Relaxed structures from a DFT study of the step H2O → OH* + H* (H2O dissociates at a bond to H) on bare Ru(0001)

They can include metastable forms, forms that only their symmetry keeps from distorting, and reference structures, such as a clean host or a free molecule. Many lattices were held, and may come from another functional. Learned potentials proposed many of the starting structures, and made any amorphous part.

A slab (2 H, 1 O and 64 Ru atoms), relaxed in r2SCAN+rVV10 with the first 32 atoms held:
67
Lattice="10.788 0 0 -5.394 9.3427 0 0 0 19" pbc="T T F"
Ru 0 1.557 4.75
Ru 2.697 1.557 4.75
Ru 5.394 1.557 4.75
Ru 8.091 1.557 4.75
Ru -1.348 3.893 4.75
Ru 1.349 3.893 4.75
Ru 4.046 3.893 4.75
Ru 6.743 3.893 4.75
Ru -2.697 6.229 4.75
Ru 0 6.229 4.75
Ru 2.697 6.229 4.75
Ru 5.394 6.229 4.75
Ru -4.045 8.564 4.75
Ru -1.348 8.564 4.75
Ru 1.349 8.564 4.75
Ru 4.046 8.564 4.75
Ru 1.349 0.779 6.876
Ru 4.045 0.779 6.876
Ru 6.743 0.779 6.876
Ru 9.44 0.779 6.876
Ru 0 3.114 6.876
Ru 2.697 3.114 6.876
Ru 5.394 3.114 6.876
Ru 8.091 3.114 6.876
Ru -1.348 5.45 6.876
Ru 1.349 5.45 6.876
Ru 4.046 5.45 6.876
Ru 6.743 5.45 6.876
Ru -2.697 7.786 6.876
Ru 0 7.786 6.876
Ru 2.697 7.786 6.876
Ru 5.394 7.786 6.876
Ru 2.705 1.546 8.996
Ru 5.403 1.549 8.999
Ru 0.013 1.555 9
Ru 8.095 1.555 9.001
Ru -1.342 3.881 9.009
Ru 1.354 3.891 9.006
Ru 4.053 3.889 9.001
Ru 6.754 3.889 8.999
Ru -2.695 6.221 8.995
Ru 0.007 6.225 8.979
Ru 2.701 6.225 9.006
Ru 5.408 6.227 8.996
Ru -4.044 8.563 9.01
Ru -1.341 8.566 8.995
Ru 1.362 8.565 9.009
Ru 4.054 8.554 9
Ru 1.346 0.787 11.046
Ru 4.054 0.819 11.045
Ru 6.752 0.785 11.046
Ru 9.444 0.776 11.047
Ru -0.001 3.093 11.047
Ru 5.405 3.108 11.047
Ru 8.09 3.103 11.046
Ru 6.711 5.422 11.045
Ru 2.715 7.797 11.048
Ru 5.385 7.784 11.046
Ru 2.702 3.093 11.07
Ru 1.368 5.438 11.063
Ru -1.345 5.463 11.06
Ru 4.067 5.456 11.07
Ru -2.675 7.773 11.068
Ru -0.009 7.776 11.06
H 2.696 4.672 12.142
O -1.345 7.005 12.6
H -1.352 7.009 13.564

A slab (2 H, 1 O and 64 Ru atoms), relaxed in rev-vdW-DF2 with the first 32 atoms held:
67
Lattice="10.788 0 0 -5.394 9.3427 0 0 0 19" pbc="T T F"
Ru 0 1.557 4.75
Ru 2.697 1.557 4.75
Ru 5.394 1.557 4.75
Ru 8.091 1.557 4.75
Ru -1.348 3.893 4.75
Ru 1.349 3.893 4.75
Ru 4.046 3.893 4.75
Ru 6.743 3.893 4.75
Ru -2.697 6.229 4.75
Ru 0 6.229 4.75
Ru 2.697 6.229 4.75
Ru 5.394 6.229 4.75
Ru -4.045 8.564 4.75
Ru -1.348 8.564 4.75
Ru 1.349 8.564 4.75
Ru 4.046 8.564 4.75
Ru 1.349 0.779 6.876
Ru 4.045 0.779 6.876
Ru 6.743 0.779 6.876
Ru 9.44 0.779 6.876
Ru 0 3.114 6.876
Ru 2.697 3.114 6.876
Ru 5.394 3.114 6.876
Ru 8.091 3.114 6.876
Ru -1.348 5.45 6.876
Ru 1.349 5.45 6.876
Ru 4.046 5.45 6.876
Ru 6.743 5.45 6.876
Ru -2.697 7.786 6.876
Ru 0 7.786 6.876
Ru 2.697 7.786 6.876
Ru 5.394 7.786 6.876
Ru 2.704 1.546 9.001
Ru 5.401 1.55 9.004
Ru 0.011 1.556 9.006
Ru 8.094 1.556 9.007
Ru -1.343 3.883 9.015
Ru 1.352 3.892 9.01
Ru 4.051 3.889 9.006
Ru 6.753 3.89 9.004
Ru -2.696 6.221 9.001
Ru 0.005 6.225 8.986
Ru 2.699 6.226 9.01
Ru 5.407 6.228 9.001
Ru -4.045 8.564 9.016
Ru -1.342 8.567 9.001
Ru 1.36 8.565 9.015
Ru 4.052 8.555 9.006
Ru 1.345 0.788 11.063
Ru 4.053 0.819 11.062
Ru 6.749 0.784 11.063
Ru 9.442 0.777 11.065
Ru -0.002 3.096 11.064
Ru 2.701 3.093 11.083
Ru 5.404 3.109 11.063
Ru 8.089 3.105 11.064
Ru 1.367 5.439 11.078
Ru 6.711 5.423 11.062
Ru -1.345 5.459 11.076
Ru 4.066 5.457 11.083
Ru -2.682 7.777 11.084
Ru -0.007 7.778 11.076
Ru 2.712 7.796 11.064
Ru 5.384 7.784 11.063
H 2.695 4.672 12.175
O -1.346 7.006 12.613
H -1.352 7.009 13.588

A slab (2 H, 1 O and 64 Ru atoms), relaxed in PBEsol with the first 32 atoms held:
67
Lattice="10.788 0 0 -5.394 9.3427 0 0 0 19" pbc="T T F"
Ru 0 1.557 4.75
Ru 2.697 1.557 4.75
Ru 5.394 1.557 4.75
Ru 8.091 1.557 4.75
Ru -1.348 3.893 4.75
Ru 1.349 3.893 4.75
Ru 4.046 3.893 4.75
Ru 6.743 3.893 4.75
Ru -2.697 6.229 4.75
Ru 0 6.229 4.75
Ru 2.697 6.229 4.75
Ru 5.394 6.229 4.75
Ru -4.045 8.564 4.75
Ru -1.348 8.564 4.75
Ru 1.349 8.564 4.75
Ru 4.046 8.564 4.75
Ru 1.349 0.779 6.876
Ru 4.045 0.779 6.876
Ru 6.743 0.779 6.876
Ru 9.44 0.779 6.876
Ru 0 3.114 6.876
Ru 2.697 3.114 6.876
Ru 5.394 3.114 6.876
Ru 8.091 3.114 6.876
Ru -1.348 5.45 6.876
Ru 1.349 5.45 6.876
Ru 4.046 5.45 6.876
Ru 6.743 5.45 6.876
Ru -2.697 7.786 6.876
Ru 0 7.786 6.876
Ru 2.697 7.786 6.876
Ru 5.394 7.786 6.876
Ru 2.704 1.545 8.976
Ru 5.403 1.549 8.979
Ru 0.013 1.555 8.981
Ru 8.095 1.555 8.982
Ru -1.342 3.882 8.99
Ru 1.353 3.891 8.986
Ru 4.053 3.888 8.981
Ru 6.754 3.889 8.979
Ru -2.696 6.22 8.975
Ru 0.007 6.224 8.96
Ru 2.701 6.226 8.986
Ru 5.408 6.228 8.976
Ru -4.044 8.563 8.992
Ru -1.341 8.567 8.975
Ru 1.361 8.564 8.99
Ru 4.054 8.554 8.981
Ru 1.345 0.788 11.011
Ru 4.053 0.82 11.01
Ru 6.752 0.786 11.011
Ru 9.443 0.777 11.011
Ru 0 3.094 11.012
Ru 2.702 3.094 11.031
Ru 5.405 3.108 11.011
Ru 8.089 3.102 11.011
Ru 1.371 5.437 11.027
Ru 6.71 5.422 11.01
Ru -1.344 5.467 11.023
Ru 4.066 5.456 11.031
Ru -2.673 7.772 11.031
Ru -0.012 7.773 11.024
Ru 2.714 7.796 11.012
Ru 5.384 7.783 11.011
H 2.699 4.669 12.1
O -1.346 7.005 12.536
H -1.351 7.009 13.51
